Relaxed surfaces of CuCoO2 (R-3m)

Miller indices refer to the conventional cell with roughly a = 2.8 Å, c = 16.9 Å. A slab's termination, or an adsorbate's site, needn't be the most stable one. Unless it was free, the lattice is the bulk crystal's, which may come from another functional.

A (01-12) slab with O added as an adsorbate (Co8Cu8O17, net moment 1.9 μB), relaxed in r2SCAN with the first 16 atoms held:
33
Lattice="5.6648 0 0 0 5.8586 0 0 0 22.2333" pbc="T T F"
O 0 2.774 5.911
O 2.832 2.774 5.911
Co 1.416 1.69 6.395
Co 4.249 1.69 6.395
Cu 0 4.505 6.439
Cu 2.832 4.505 6.439
O 0 0.448 6.813
O 2.832 0.448 6.813
O 1.416 2.037 8.205
O 4.249 2.037 8.205
Cu 1.416 3.827 8.649
Cu 4.249 3.827 8.649
Co 0 0.879 8.684
Co 2.832 0.879 8.684
O 1.416 5.582 9.199
O 4.249 5.582 9.199
O 2.834 1.348 10.525
O 0 1.355 10.538
Co 4.252 0.186 11.048
Cu 2.859 3.115 11.012
Cu 5.636 3.132 11.041
Co 1.414 0.191 11.05
O 2.836 4.877 11.51
O 5.657 4.887 11.58
O 1.482 0.654 12.862
O 4.228 0.678 12.874
Cu 4.234 2.501 13.332
Co 2.847 5.255 13.355
Co 0.055 5.426 13.516
O 1.389 4.159 13.856
O 4.258 4.232 13.93
Cu 0.998 2.271 13.991
O 0.161 0.721 14.813
